Relaxed surfaces of SrAu2Bi4 (P42/mnm)

Miller indices refer to the conventional cell with roughly a = 9.3 Å, c = 4.5 Å. A slab's termination, or an adsorbate's site, needn't be the most stable one. Unless it was free, the lattice is the bulk crystal's, which may come from another functional.

A (100) slab with OH added as an adsorbate (Au8Bi16HOSr4), relaxed in r2SCAN with the first 15 atoms held:
30
Lattice="8.9499 0 0 0 9.5887 0 0 0 24.9887" pbc="T T F"
Bi 6.712 3.226 6.623
Bi 0.052 5.601 7.063
Bi 4.423 5.601 7.063
Au 6.712 6.821 8.191
Au 2.237 6.854 8.282
Au 4.558 3.187 8.528
Au 8.867 3.187 8.528
Bi 6.712 1.088 8.683
Bi 2.237 1.5 8.963
Bi 0 7.767 9.683
Bi 4.475 7.767 9.683
Sr 2.237 4.794 10.464
Sr 6.712 4.794 10.464
Bi 0 1.822 11.244
Bi 4.475 1.822 11.244
Bi 2.238 8.778 12.111
Bi 6.712 8.926 12.146
Au 0.032 6.666 12.343
Au 4.444 6.666 12.344
Au 2.238 1.894 13.237
Au 6.711 2.143 13.281
Bi 0.053 3.885 13.871
Bi 4.42 3.889 13.87
Bi 6.714 6.442 14.094
Bi 2.238 6.738 14.337
Sr 4.687 0.093 14.977
Sr 8.736 0.094 14.977
Bi 2.238 2.647 15.936
O 6.711 0.211 16.22
H 6.711 0.586 17.105

A (100) slab with O2H added as an adsorbate (Au8Bi16HO2Sr4), relaxed in r2SCAN with the first 15 atoms held:
31
Lattice="8.9499 0 0 0 9.5887 0 0 0 24.9887" pbc="T T F"
Bi 6.712 3.226 6.623
Bi 0.052 5.601 7.063
Bi 4.423 5.601 7.063
Au 6.712 6.821 8.191
Au 2.237 6.854 8.282
Au 4.558 3.187 8.528
Au 8.867 3.187 8.528
Bi 6.712 1.088 8.683
Bi 2.237 1.5 8.963
Bi 0 7.767 9.683
Bi 4.475 7.767 9.683
Sr 2.237 4.794 10.464
Sr 6.712 4.794 10.464
Bi 0 1.822 11.244
Bi 4.475 1.822 11.244
Bi 2.223 8.788 12.1
Bi 6.731 8.915 12.126
Au 0.033 6.648 12.338
Au 4.452 6.695 12.353
Au 2.227 1.886 13.25
Au 6.722 2.072 13.323
Bi 0.047 3.885 13.864
Bi 4.475 3.86 13.888
Bi 6.715 6.476 14.109
Bi 2.249 6.72 14.315
Sr 4.603 0.032 14.924
Sr 8.794 0.031 15.033
Bi 2.302 2.721 15.914
H 6.951 2.013 16.032
O 6.675 0.09 16.115
O 7.317 1.32 16.616
